Relaxed point defects in AsBrTe10Mg12 (P-42m)

Each is one defect in a periodic cell, named by the atoms that it adds and removes. Nearby atoms may have rearranged, and its site needn't be the most stable one. Unless it was free, the lattice is the bulk crystal's, which may come from another functional.

One Br vacancy (As4Br3Mg48Te40, charge +1), relaxed in r2SCAN+rVV10:
95
Lattice="12.7685 0 0 0 12.7685 0 0 0 19.1631" pbc="T T T"
Br 9.576 3.193 -0.001
As 12.679 6.473 0.048
Br 3.192 9.577 -0.001
Br 9.576 9.579 0.001
As 6.468 12.685 0.048
Mg 7.874 1.456 1.461
Mg 11.275 4.933 1.462
Mg 1.45 7.879 1.46
Mg 7.897 7.898 1.462
Mg 4.93 11.279 1.461
Mg 11.258 11.261 1.462
Mg 1.099 1.101 1.787
Mg 5.287 5.289 1.787
Te 9.591 0.007 3.09
Te 6.419 3.173 3.104
Te 12.732 3.216 3.102
Te 3.169 6.424 3.101
Te 9.559 6.383 3.093
Te 0.002 9.595 3.093
Te 6.381 9.564 3.091
Te 3.213 12.734 3.105
Mg 4.777 1.608 4.737
Mg 1.606 4.781 4.736
Mg 11.173 7.981 4.71
Mg 7.979 11.176 4.708
Mg 11.141 1.613 4.758
Mg 8.009 4.775 4.76
Mg 4.772 8.014 4.756
Mg 1.61 11.143 4.76
Te 0 0.004 6.332
Te 6.384 0.002 6.33
Te 3.191 3.193 6.35
Te 0 6.386 6.331
Te 6.38 6.386 6.332
Te 9.575 9.578 6.32
Te 9.576 3.193 6.389
Te 3.192 9.578 6.389
Mg 1.591 1.592 7.967
Mg 7.969 1.582 7.979
Mg 4.793 4.794 7.967
Mg 11.184 4.805 7.979
Mg 1.581 7.97 7.979
Mg 7.985 7.986 7.952
Mg 4.804 11.185 7.979
Mg 11.167 11.168 7.952
Te 3.193 0.005 9.583
Te 0.004 3.194 9.583
Te 6.38 3.193 9.583
Te 3.192 6.38 9.583
Te 9.577 6.395 9.583
Te 6.394 9.577 9.583
Te 12.758 9.577 9.583
Te 9.576 12.759 9.582
Mg 4.794 1.591 11.199
Mg 11.185 1.581 11.186
Mg 1.591 4.794 11.199
Mg 7.968 4.804 11.186
Mg 4.803 7.969 11.186
Mg 11.167 7.986 11.213
Mg 1.581 11.185 11.186
Mg 7.986 11.167 11.213
Te 0.001 0.001 12.837
Te 6.385 0.002 12.835
Te 3.192 3.193 12.817
Te 9.577 3.193 12.776
Te 0.002 6.385 12.835
Te 6.383 6.384 12.836
Te 3.192 9.577 12.778
Te 9.577 9.578 12.847
Mg 1.606 1.608 14.429
Mg 8.014 1.611 14.408
Mg 4.776 4.779 14.431
Mg 11.141 4.775 14.406
Mg 1.611 8.013 14.41
Mg 4.775 11.141 14.407
Mg 7.978 7.98 14.456
Mg 11.175 11.175 14.457
Te 9.563 0.005 16.077
Te 6.42 3.213 16.062
Te 12.732 3.173 16.062
Te 3.212 6.421 16.066
Te 9.59 6.381 16.074
Te 0.005 9.565 16.077
Te 6.38 9.591 16.077
Te 3.172 12.733 16.06
Mg 5.288 1.098 17.379
Mg 1.092 5.291 17.38
Mg 11.279 1.455 17.705
Mg 7.875 4.932 17.704
Mg 4.931 7.874 17.706
Mg 11.254 7.899 17.702
Mg 1.455 11.281 17.705
Mg 7.894 11.259 17.703
As 6.47 6.47 19.119
As 12.687 12.687 19.119

One Br vacancy (As4Br3Mg48Te40, charge -1), relaxed in r2SCAN+rVV10:
95
Lattice="12.7685 0 0 0 12.7685 0 0 0 19.1631" pbc="T T T"
Br 9.576 3.193 -0.001
As 6.299 6.299 0.048
Br 3.192 9.576 -0.002
Br 9.576 9.578 0.003
As 0.092 0.094 0.051
Mg 1.74 1.744 1.166
Mg 4.659 4.661 1.185
Mg 7.786 1.456 1.449
Mg 1.454 7.788 1.449
Mg 7.783 7.784 1.441
Mg 11.375 11.378 1.441
Mg 11.368 4.931 1.452
Mg 4.929 11.37 1.452
Te 9.569 0.008 3.042
Te 3.158 0.066 3.011
Te 0.062 3.16 3.012
Te 6.326 3.224 3.016
Te 3.221 6.328 3.016
Te 9.584 6.38 3.043
Te 0.006 9.572 3.041
Te 6.378 9.586 3.042
Mg 4.787 1.596 4.65
Mg 11.208 1.604 4.634
Mg 1.594 4.788 4.649
Mg 7.947 4.785 4.637
Mg 4.78 7.95 4.637
Mg 1.602 11.212 4.632
Mg 11.174 7.982 4.673
Mg 7.98 11.174 4.673
Te 0 0.002 6.316
Te 6.381 0.004 6.317
Te 3.191 3.193 6.318
Te 9.578 3.194 6.271
Te 0.003 6.382 6.317
Te 6.382 6.386 6.316
Te 3.19 9.582 6.272
Te 9.576 9.578 6.321
Mg 1.598 1.599 7.944
Mg 7.989 1.607 7.929
Mg 4.786 4.786 7.943
Mg 11.165 4.78 7.93
Mg 1.605 7.99 7.929
Mg 7.975 7.976 7.948
Mg 4.779 11.166 7.931
Mg 11.178 11.178 7.947
Te 9.576 0.007 9.582
Te 6.391 3.193 9.583
Te 12.762 3.192 9.583
Te 3.192 6.391 9.582
Te 9.576 6.378 9.583
Te 0.006 9.577 9.582
Te 6.378 9.576 9.582
Te 3.191 12.763 9.583
Mg 4.785 1.6 11.222
Mg 11.163 1.606 11.236
Mg 1.6 4.785 11.221
Mg 7.988 4.78 11.236
Mg 4.778 7.989 11.236
Mg 11.177 7.976 11.217
Mg 1.604 11.164 11.237
Mg 7.974 11.179 11.217
Te 0.002 6.384 12.849
Te 9.575 9.577 12.845
Te 0.001 0.004 12.851
Te 6.383 0.002 12.85
Te 3.192 3.193 12.852
Te 9.575 3.192 12.895
Te 6.379 6.382 12.851
Te 3.19 9.575 12.896
Mg 1.594 1.596 14.517
Mg 7.944 1.602 14.533
Mg 4.788 4.79 14.519
Mg 11.207 4.783 14.529
Mg 1.601 7.945 14.533
Mg 7.978 7.982 14.493
Mg 4.78 11.208 14.53
Mg 11.171 11.173 14.493
Te 9.582 0.005 16.125
Te 9.569 6.38 16.122
Te 0.004 9.584 16.125
Te 6.377 9.571 16.124
Te 3.222 0.059 16.151
Te 0.057 3.224 16.151
Te 6.325 3.162 16.154
Te 3.161 6.326 16.155
Mg 11.366 1.454 17.715
Mg 7.791 4.929 17.717
Mg 4.928 7.791 17.717
Mg 11.373 7.779 17.724
Mg 1.453 11.367 17.715
Mg 7.777 11.375 17.725
Mg 4.651 1.732 17.989
Mg 1.729 4.654 17.988
As 6.294 0.091 19.115
As 0.087 6.297 19.115

One Te vacancy (As4Br4Mg48Te39, charge +2), relaxed in r2SCAN+rVV10:
95
Lattice="12.7685 0 0 0 12.7685 0 0 0 19.1631" pbc="T T T"
As 6.379 0.002 0.047
As 0.005 6.376 0.046
As 6.398 6.395 0.008
Br 9.576 9.574 0.024
As 12.755 12.752 0.008
Mg 1.486 1.482 1.338
Mg 4.899 4.895 1.338
Mg 7.908 1.493 1.369
Mg 11.245 4.885 1.37
Mg 1.494 7.905 1.369
Mg 7.854 7.852 1.447
Mg 4.887 11.241 1.368
Mg 11.298 11.297 1.447
Te 12.726 3.132 2.998
Te 6.427 3.245 2.998
Te 3.247 6.423 2.997
Te 3.137 12.722 2.997
Te 9.553 0.001 3.057
Te 9.599 6.379 3.056
Te 0.003 9.552 3.057
Te 6.38 9.597 3.055
Mg 5.257 1.124 4.182
Mg 1.131 5.248 4.185
Mg 11.132 1.59 4.677
Mg 8.022 4.786 4.676
Mg 4.79 8.018 4.675
Mg 11.157 7.994 4.692
Mg 1.597 11.128 4.677
Mg 7.998 11.15 4.693
Te 9.577 3.188 6.315
Te 6.397 6.393 6.279
Te 3.193 9.57 6.315
Te 9.578 9.572 6.319
Te 12.758 12.753 6.281
Te 12.762 6.387 6.365
Te 6.393 12.757 6.364
Mg 8.001 7.998 7.947
Mg 11.153 11.148 7.948
Mg 8.029 1.595 7.954
Mg 11.125 4.78 7.956
Mg 1.6 8.023 7.955
Mg 4.786 11.121 7.953
Mg 1.179 1.173 8.398
Mg 5.208 5.202 8.394
Te 9.595 0 9.582
Te 6.421 3.134 9.631
Te 12.734 3.24 9.634
Te 3.141 6.415 9.631
Te 9.559 6.379 9.582
Te 0.003 9.59 9.583
Te 6.382 9.556 9.582
Te 3.248 12.727 9.633
Mg 11.165 7.984 11.213
Mg 7.987 11.163 11.212
Mg 4.783 1.599 11.301
Mg 11.133 1.6 11.278
Mg 1.603 4.779 11.303
Mg 8.023 4.773 11.277
Mg 4.781 8.015 11.276
Mg 1.608 11.125 11.278
Te 6.385 6.379 12.839
Te 12.753 6.397 12.845
Te 9.576 9.574 12.827
Te 6.399 12.75 12.843
Te 0.002 12.763 12.838
Te 3.193 3.188 12.885
Te 9.579 3.187 12.903
Te 3.196 9.57 12.903
Mg 1.586 1.58 14.494
Mg 7.974 1.574 14.498
Mg 4.8 4.794 14.496
Mg 11.18 4.802 14.499
Mg 1.579 7.97 14.499
Mg 7.991 7.987 14.47
Mg 4.807 11.175 14.498
Mg 11.162 11.159 14.471
Te 0 3.189 16.107
Te 6.388 3.187 16.107
Te 3.192 6.382 16.108
Te 9.585 6.403 16.105
Te 6.407 9.582 16.105
Te 12.747 9.565 16.105
Te 9.568 12.744 16.105
Te 3.194 12.762 16.106
Mg 4.963 1.418 17.685
Mg 11.332 1.415 17.673
Mg 1.422 4.959 17.687
Mg 7.821 4.964 17.674
Mg 4.967 7.818 17.673
Mg 11.326 7.824 17.73
Mg 1.418 11.329 17.673
Mg 7.827 11.323 17.73
Br 3.192 3.189 19.14
Br 9.577 3.189 19.108
Br 3.192 9.573 19.108

One Te vacancy (As4Br4Mg48Te39, charge -2), relaxed in r2SCAN+rVV10:
95
Lattice="12.7685 0 0 0 12.7685 0 0 0 19.1631" pbc="T T T"
As 12.758 12.663 0.037
As 6.384 6.397 0.066
As 0.01 6.469 0.054
Br 3.227 9.58 0.05
Br 9.544 9.567 0.053
As 6.39 12.752 0.063
Mg 0.824 1.926 1.379
Mg 11.974 4.435 1.42
Mg 7.876 1.454 1.49
Mg 4.893 4.931 1.493
Mg 1.476 7.831 1.541
Mg 11.291 11.327 1.545
Mg 7.92 7.727 1.563
Mg 4.852 11.423 1.559
Te 2.969 0.237 2.931
Te 9.799 6.147 2.939
Te 6.386 3.193 3.092
Te 6.39 9.581 3.078
Te 12.766 9.577 3.136
Te 9.752 0.23 3.166
Te 3.019 6.167 3.166
Mg 4.689 1.609 4.638
Mg 11.661 2.157 4.57
Mg 1.092 4.28 4.58
Mg 8.073 4.785 4.643
Mg 4.707 7.897 4.623
Mg 1.582 11.306 4.649
Mg 8.062 11.273 4.624
Mg 11.177 7.857 4.653
Te 3.18 9.61 6.245
Te 9.584 9.556 6.246
Te 6.36 0.017 6.259
Te 12.726 0.063 6.305
Te 3.152 3.208 6.31
Te 9.604 3.188 6.322
Te 0.031 6.348 6.326
Te 6.404 6.38 6.261
Mg 1.601 1.585 7.918
Mg 7.977 1.603 7.887
Mg 4.786 4.783 7.881
Mg 11.165 4.806 7.926
Mg 1.596 7.997 7.885
Mg 7.978 7.989 7.891
Mg 4.789 11.172 7.89
Mg 11.177 11.173 7.875
Te 3.202 6.397 9.548
Te 9.567 12.759 9.548
Te -0.001 3.194 9.574
Te 6.381 3.194 9.559
Te 9.562 6.402 9.576
Te 6.382 9.579 9.554
Te 12.766 9.582 9.561
Te 3.201 12.756 9.573
Mg 4.791 1.599 11.196
Mg 11.17 1.593 11.182
Mg 1.598 4.792 11.18
Mg 7.975 4.786 11.196
Mg 4.791 7.981 11.192
Mg 11.175 7.989 11.202
Mg 1.593 11.167 11.203
Mg 7.979 11.172 11.191
Te -0.001 0.006 12.833
Te 6.389 -0.001 12.835
Te 3.186 3.193 12.831
Te 9.582 3.194 12.831
Te 6.378 6.384 12.838
Te 12.767 6.376 12.832
Te 3.196 9.569 12.844
Te 9.571 9.582 12.844
Mg 1.595 1.597 14.498
Mg 8.007 1.582 14.488
Mg 4.763 4.799 14.492
Mg 11.179 4.78 14.502
Mg 1.61 7.949 14.491
Mg 7.987 7.967 14.491
Mg 4.788 11.178 14.489
Mg 11.162 11.195 14.493
Te 3.204 -0.001 16.131
Te 9.594 0.014 16.144
Te 0.002 3.184 16.122
Te 6.388 3.19 16.069
Te 3.174 6.364 16.149
Te 9.572 6.378 16.135
Te 6.387 9.572 16.113
Te 12.767 9.565 16.071
Mg 1.456 11.272 17.741
Mg 4.966 1.472 17.763
Mg 7.81 4.906 17.768
Mg 4.933 7.831 17.758
Mg 11.316 7.865 17.758
Mg 7.839 11.315 17.756
Mg 11.342 1.493 17.861
Mg 1.423 4.88 17.865
Br 9.418 3.111 19.075
Br 3.357 3.266 19.072

One As vacancy (As3Br4Mg48Te40, charge +3), relaxed in r2SCAN+rVV10:
95
Lattice="12.7685 0 0 0 12.7685 0 0 0 19.1631" pbc="T T T"
Br 9.473 3.296 0.038
Br 3.296 9.471 0.039
Mg 7.738 1.451 1.5
Mg 4.998 5.001 1.517
Mg 11.319 5.025 1.503
Mg 1.444 7.74 1.502
Mg 7.77 7.768 1.515
Mg 5.03 11.321 1.503
Mg 2.191 2.188 2.007
Mg 10.576 10.587 2.002
Te 9.56 0.059 3.068
Te 6.345 3.189 3.111
Te 12.709 3.191 3.059
Te 3.177 6.336 3.111
Te 9.588 6.432 3.111
Te 0.059 9.583 3.054
Te 6.421 9.579 3.11
Te 3.205 12.715 3.068
Mg 7.981 4.798 4.733
Mg 4.783 7.974 4.732
Mg 4.813 1.552 4.787
Mg 11.199 1.563 4.785
Mg 1.536 4.801 4.782
Mg 11.231 7.971 4.778
Mg 1.566 11.21 4.782
Mg 7.953 11.218 4.785
Te 3.174 3.178 6.312
Te 9.581 3.188 6.314
Te 6.381 6.386 6.324
Te 3.183 9.584 6.312
Te 9.592 9.592 6.311
Te -0.001 0.001 6.383
Te 6.384 0.001 6.399
Te -0.001 6.385 6.393
Mg 4.787 4.791 7.947
Mg 7.981 7.978 7.945
Mg 1.609 1.606 7.991
Mg 7.991 1.624 7.988
Mg 11.148 4.778 7.985
Mg 1.62 7.992 7.984
Mg 4.777 11.145 7.986
Mg 11.158 11.162 7.991
Te 3.199 -0.001 9.58
Te 9.569 0.001 9.581
Te 0.001 3.198 9.579
Te 6.382 3.212 9.58
Te 3.209 6.385 9.579
Te 9.558 6.383 9.58
Te -0.001 9.571 9.579
Te 6.386 9.557 9.58
Mg 4.781 1.617 11.175
Mg 11.162 1.608 11.168
Mg 1.62 4.778 11.174
Mg 7.977 4.789 11.211
Mg 4.793 7.977 11.21
Mg 11.15 7.989 11.173
Mg 7.988 11.15 11.176
Mg 1.608 11.159 11.168
Te 0.001 -0.001 12.778
Te 6.385 -0.001 12.772
Te 3.186 3.183 12.844
Te 9.59 3.176 12.845
Te 0.001 6.384 12.768
Te 6.385 6.384 12.836
Te 3.181 9.591 12.845
Te 9.586 9.585 12.843
Mg 7.976 1.538 14.382
Mg 1.561 1.568 14.375
Mg 4.799 4.78 14.424
Mg 11.211 4.811 14.377
Mg 1.561 7.954 14.377
Mg 7.973 7.987 14.423
Mg 4.796 11.227 14.384
Mg 11.213 11.197 14.377
Te 6.432 3.174 16.048
Te 3.192 6.413 16.048
Te 9.58 6.353 16.048
Te 6.339 9.591 16.05
Te 3.184 0.058 16.106
Te 0.053 3.202 16.092
Te 12.721 9.563 16.094
Te 9.588 12.709 16.105
Mg 10.601 2.171 17.18
Mg 2.166 10.599 17.184
Mg 7.768 4.998 17.634
Mg 4.998 7.771 17.637
Mg 5.021 1.449 17.66
Mg 1.448 5.026 17.656
Mg 11.32 7.743 17.658
Mg 7.745 11.323 17.656
Br 3.296 3.293 19.122
Br 9.471 9.474 19.121
As 6.384 0 19.159
As 6.384 6.383 19.157
As 12.767 6.382 19.161

One As vacancy (As3Br4Mg48Te40, charge -3), relaxed in r2SCAN+rVV10:
95
Lattice="12.7685 0 0 0 12.7685 0 0 0 19.1631" pbc="T T T"
As 6.385 -0.001 -0.001
As 0 6.382 -0.001
As 6.384 6.386 0
Br 9.429 3.336 0.078
Br 3.337 9.431 0.081
Mg 1.248 1.268 0.853
Mg 11.524 11.523 0.859
Mg 7.913 1.411 1.439
Mg 11.358 4.849 1.437
Mg 4.936 4.933 1.443
Mg 7.839 7.836 1.44
Mg 1.42 7.904 1.439
Mg 4.863 11.348 1.438
Te 3.095 0.069 2.99
Te 0.076 3.089 3.005
Te 12.699 9.669 2.993
Te 9.677 12.692 3
Te 6.384 3.156 3.068
Te 3.161 6.38 3.073
Te 9.61 6.38 3.066
Te 6.389 9.607 3.071
Mg 4.727 1.55 4.636
Mg 11.187 1.578 4.614
Mg 1.55 4.732 4.648
Mg 7.987 4.779 4.649
Mg 11.212 8.036 4.635
Mg 1.581 11.188 4.601
Mg 8.034 11.22 4.646
Mg 4.778 7.991 4.651
Te 6.373 -0.001 6.311
Te 3.194 3.19 6.328
Te 9.589 3.178 6.304
Te 6.383 6.385 6.313
Te 12.764 6.391 6.311
Te 3.173 9.593 6.301
Te 9.574 9.574 6.326
Te 0.003 12.764 6.33
Mg 1.594 1.592 7.938
Mg 7.977 1.593 7.921
Mg 4.787 4.785 7.936
Mg 11.173 4.79 7.923
Mg 1.592 7.984 7.925
Mg 7.982 7.981 7.937
Mg 4.782 11.172 7.928
Mg 11.174 11.172 7.937
Te 3.195 -0.001 9.585
Te 9.571 0 9.577
Te -0.001 3.197 9.578
Te 6.386 3.191 9.582
Te 3.191 6.387 9.579
Te 9.578 6.383 9.582
Te 0 9.573 9.583
Te 6.381 9.577 9.58
Mg 4.794 1.591 11.237
Mg 11.175 1.592 11.222
Mg 1.594 4.791 11.23
Mg 7.987 4.782 11.23
Mg 4.782 7.985 11.229
Mg 11.177 7.977 11.237
Mg 1.591 11.176 11.232
Mg 7.978 11.174 11.23
Te 12.766 0.002 12.835
Te 3.181 3.182 12.848
Te 9.582 3.187 12.839
Te 6.384 6.384 12.843
Te 3.189 9.577 12.841
Te 6.391 -0.001 12.853
Te 0.003 6.382 12.852
Te 9.589 9.591 12.851
Mg 8.046 1.546 14.527
Mg 1.584 1.592 14.544
Mg 11.225 4.725 14.522
Mg 4.778 4.783 14.506
Mg 1.539 8.047 14.527
Mg 7.986 7.991 14.505
Mg 4.724 11.227 14.521
Mg 11.182 11.183 14.551
Te 6.391 3.166 16.083
Te 3.163 6.396 16.084
Te 9.601 6.375 16.081
Te 6.374 9.606 16.083
Te 9.678 0.064 16.174
Te 12.705 3.093 16.168
Te 0.06 9.681 16.174
Te 3.088 12.71 16.164
Mg 4.874 1.418 17.709
Mg 1.419 4.873 17.708
Mg 7.839 4.928 17.73
Mg 4.927 7.843 17.73
Mg 11.348 7.89 17.707
Mg 7.896 11.347 17.711
Mg 11.547 1.222 18.333
Mg 1.225 11.567 18.327
Br 3.363 3.361 19.065
Br 9.413 9.409 19.064

One As vacancy (As3Br4Mg48Te40, charge -1), relaxed in r2SCAN+rVV10:
95
Lattice="12.7685 0 0 0 12.7685 0 0 0 19.1631" pbc="T T T"
As 6.384 0 -0.001
Br 9.516 3.303 0.04
As 6.384 6.384 0.001
Br 3.253 9.464 0.041
Mg 0.941 1.539 1.078
Mg 11.836 11.237 1.08
Mg 7.907 1.432 1.414
Mg 4.936 4.913 1.431
Mg 7.832 7.855 1.43
Mg 4.862 11.335 1.414
Mg 11.324 4.944 1.482
Mg 1.448 7.822 1.481
Te 2.921 0.079 2.777
Te 9.849 12.692 2.778
Te 6.388 3.139 3.036
Te 6.38 9.628 3.036
Te 0.003 3.253 3.145
Te 3.225 6.371 3.088
Te 9.544 6.396 3.087
Te 0.001 9.513 3.144
Mg 4.646 1.536 4.501
Mg 8.122 11.234 4.499
Mg 11.173 1.567 4.629
Mg 1.594 11.2 4.629
Mg 1.622 4.812 4.742
Mg 7.952 4.762 4.675
Mg 4.815 8.007 4.676
Mg 11.146 7.958 4.739
Te 6.385 0 6.138
Te 0 0 6.323
Te 3.219 3.147 6.308
Te 9.565 3.151 6.295
Te 6.385 6.385 6.332
Te 3.201 9.617 6.296
Te 9.551 9.626 6.306
Te -0.001 6.385 6.38
Mg 7.919 1.566 7.881
Mg 4.79 4.768 7.946
Mg 11.154 4.754 7.947
Mg 1.612 8.015 7.949
Mg 7.981 8.002 7.944
Mg 4.848 11.202 7.881
Mg 1.611 1.577 7.953
Mg 11.158 11.191 7.954
Te 9.514 0.001 9.576
Te 6.385 3.168 9.582
Te 12.765 3.167 9.579
Te 3.197 6.384 9.581
Te 9.572 6.385 9.581
Te 0.004 9.602 9.582
Te 6.383 9.599 9.58
Te 3.254 12.767 9.578
Mg 11.151 1.578 11.208
Mg 1.607 4.753 11.209
Mg 7.982 4.767 11.217
Mg 4.787 8.002 11.217
Mg 11.161 8.014 11.21
Mg 1.618 11.191 11.211
Mg 4.839 1.568 11.274
Mg 7.928 11.2 11.273
Te 0 0.001 12.837
Te 0.001 6.385 12.783
Te 6.384 6.384 12.828
Te 3.191 3.148 12.864
Te 9.551 3.146 12.86
Te 3.219 9.622 12.861
Te 9.576 9.62 12.863
Te 6.384 -0.001 13.005
Mg 11.156 4.807 14.426
Mg 1.611 7.964 14.428
Mg 1.588 1.561 14.54
Mg 4.805 4.763 14.476
Mg 7.961 8.007 14.476
Mg 11.178 11.207 14.538
Mg 8.108 1.534 14.654
Mg 4.661 11.234 14.654
Te 12.764 3.246 16.033
Te 0 9.523 16.032
Te 6.372 3.145 16.118
Te 3.217 6.394 16.067
Te 9.549 6.374 16.067
Te 6.394 9.623 16.119
Te 9.825 0.072 16.379
Te 2.945 12.697 16.378
Mg 1.454 4.939 17.687
Mg 7.822 4.925 17.715
Mg 4.945 7.843 17.715
Mg 11.312 7.83 17.687
Mg 4.865 1.447 17.757
Mg 7.904 11.32 17.758
Mg 11.7 1.607 18.099
Mg 1.067 11.164 18.096
Br 3.241 3.294 19.107
Br 9.525 9.473 19.106
As 0 6.384 19.16

One As vacancy (As3Br4Mg48Te40, charge +2, atomic moments summing to 0.2 μB), loosely relaxed in r2SCAN+rVV10:
95
Lattice="12.7685 0 0 0 12.7685 0 0 0 19.1631" pbc="T T T"
As 6.384 0 0.001
Br 9.45 3.318 0.016
As 0.001 6.384 0.001
As 6.381 6.385 0.044
Br 3.317 9.452 0.018
Mg 7.764 1.429 1.519
Mg 4.953 4.954 1.508
Mg 11.34 5.004 1.52
Mg 1.428 7.762 1.522
Mg 7.812 7.813 1.507
Mg 5.005 11.342 1.523
Mg 2.464 2.464 2.241
Mg 10.309 10.31 2.237
Te 9.613 0.059 3.03
Te 12.71 3.152 3.028
Te 0.058 9.615 3.03
Te 3.153 12.71 3.03
Te 6.36 3.188 3.102
Te 3.187 6.36 3.101
Te 9.581 6.411 3.1
Te 6.409 9.582 3.102
Mg 4.77 1.546 4.732
Mg 11.19 1.579 4.749
Mg 1.546 4.769 4.731
Mg 8 4.769 4.715
Mg 4.77 7.999 4.714
Mg 11.223 7.996 4.734
Mg 7.998 11.223 4.734
Mg 1.58 11.188 4.751
Te 3.179 3.18 6.334
Te 9.586 3.181 6.345
Te 6.384 6.385 6.298
Te 3.184 9.583 6.345
Te 9.59 9.589 6.334
Te 0 0 6.362
Te 6.384 0.001 6.355
Te 0.001 6.383 6.355
Mg 4.797 4.795 7.93
Mg 7.973 7.972 7.93
Mg 1.598 1.599 7.971
Mg 7.98 1.608 7.972
Mg 11.159 4.788 7.972
Mg 1.61 7.979 7.972
Mg 4.789 11.159 7.971
Mg 11.171 11.169 7.971
Te 3.193 0 9.582
Te 6.386 3.211 9.583
Te 12.767 3.192 9.583
Te 3.211 6.384 9.582
Te 9.559 6.384 9.583
Te 0.002 9.576 9.582
Te 6.383 9.557 9.581
Te 9.576 12.767 9.583
Mg 4.767 1.63 11.166
Mg 11.164 1.602 11.172
Mg 1.63 4.766 11.167
Mg 7.976 4.793 11.214
Mg 4.793 7.975 11.212
Mg 11.14 8.003 11.166
Mg 8.001 11.138 11.167
Mg 1.605 11.165 11.172
Te 0 -0.001 12.791
Te 6.382 -0.001 12.751
Te 9.589 3.179 12.847
Te 0.001 6.386 12.751
Te 6.383 6.385 12.847
Te 3.181 9.588 12.845
Te 3.187 3.186 12.864
Te 9.582 9.582 12.865
Mg 7.947 1.547 14.367
Mg 1.563 1.562 14.399
Mg 11.222 4.821 14.367
Mg 1.55 7.949 14.369
Mg 4.82 11.217 14.37
Mg 11.205 11.206 14.4
Mg 4.794 4.793 14.452
Mg 7.976 7.973 14.451
Te 3.211 0.051 16.092
Te 0.049 3.212 16.088
Te 6.435 3.183 16.059
Te 9.587 6.335 16.058
Te 3.182 6.432 16.058
Te 6.338 9.585 16.059
Te 12.718 9.559 16.092
Te 9.556 12.719 16.089
Mg 10.559 2.209 17.15
Mg 2.191 10.578 17.174
Mg 5.009 1.46 17.691
Mg 1.46 5.007 17.69
Mg 7.754 5.016 17.674
Mg 5.013 7.755 17.669
Mg 11.31 7.76 17.691
Mg 7.76 11.309 17.69
Br 3.301 3.304 19.029
Br 9.465 9.466 19.031

One As vacancy (As3Br4Mg48Te40, charge -2, atomic moments summing to 0.3 μB), loosely relaxed in r2SCAN+rVV10:
95
Lattice="12.7685 0 0 0 12.7685 0 0 0 19.1631" pbc="T T T"
As 6.384 -0.001 0.002
As 0 6.384 0.003
As 6.385 6.383 -0.001
Br 9.434 3.329 0.068
Br 3.336 9.437 0.068
Mg 1.054 1.214 0.943
Mg 11.719 11.557 0.944
Mg 4.919 4.92 1.416
Mg 7.852 7.846 1.415
Mg 7.875 1.431 1.452
Mg 11.347 4.882 1.453
Mg 1.423 7.884 1.453
Mg 4.896 11.335 1.453
Te 3.052 0.068 2.918
Te 9.718 12.699 2.918
Te 0.058 3.124 3.026
Te 12.716 9.643 3.025
Te 6.372 3.174 3.063
Te 3.177 6.377 3.061
Te 9.591 6.389 3.061
Te 6.399 9.591 3.063
Mg 4.706 1.556 4.597
Mg 11.183 1.577 4.611
Mg 11.194 8.023 4.646
Mg 1.588 11.19 4.611
Mg 8.063 11.211 4.597
Mg 1.573 4.748 4.65
Mg 7.983 4.785 4.658
Mg 4.782 7.986 4.657
Te 6.385 0 6.253
Te 3.192 3.179 6.319
Te 9.584 3.172 6.301
Te -0.001 6.388 6.301
Te 6.382 6.386 6.323
Te 3.183 9.597 6.304
Te 9.576 9.589 6.321
Te 0 12.766 6.324
Mg 1.592 1.592 7.942
Mg 7.966 1.588 7.915
Mg 4.783 4.781 7.938
Mg 11.174 4.79 7.921
Mg 1.595 7.98 7.923
Mg 7.985 7.988 7.939
Mg 4.803 11.18 7.916
Mg 11.176 11.175 7.944
Te 3.205 -0.001 9.582
Te 9.565 0.001 9.582
Te -0.001 3.197 9.581
Te 6.384 3.185 9.583
Te 3.189 6.384 9.583
Te 9.58 6.385 9.582
Te 0.001 9.571 9.582
Te 6.385 9.583 9.585
Mg 4.798 1.588 11.243
Mg 11.175 1.594 11.218
Mg 1.592 4.786 11.233
Mg 7.989 4.778 11.223
Mg 4.779 7.992 11.225
Mg 11.174 7.985 11.234
Mg 1.592 11.176 11.219
Mg 7.971 11.181 11.244
Te 12.766 0 12.841
Te 9.578 3.176 12.848
Te -0.001 6.386 12.848
Te 6.384 6.384 12.833
Te 6.383 0 12.901
Te 3.173 3.167 12.857
Te 3.188 9.594 12.85
Te 9.595 9.604 12.86
Mg 11.204 4.749 14.512
Mg 4.777 4.781 14.487
Mg 1.562 8.022 14.514
Mg 7.99 7.988 14.487
Mg 1.579 1.572 14.556
Mg 8.054 1.554 14.563
Mg 4.714 11.215 14.563
Mg 11.186 11.199 14.559
Te 12.725 3.136 16.143
Te 6.387 3.176 16.087
Te 3.177 6.39 16.087
Te 9.591 6.378 16.087
Te 0.04 9.633 16.144
Te 6.38 9.594 16.088
Te 9.698 0.062 16.244
Te 3.069 12.709 16.242
Mg 4.895 1.448 17.725
Mg 1.438 4.894 17.718
Mg 7.833 4.934 17.72
Mg 4.936 7.833 17.72
Mg 11.329 7.874 17.719
Mg 7.874 11.32 17.726
Mg 11.527 1.382 18.244
Mg 1.243 11.387 18.243
Br 3.31 3.313 19.069
Br 9.457 9.454 19.068
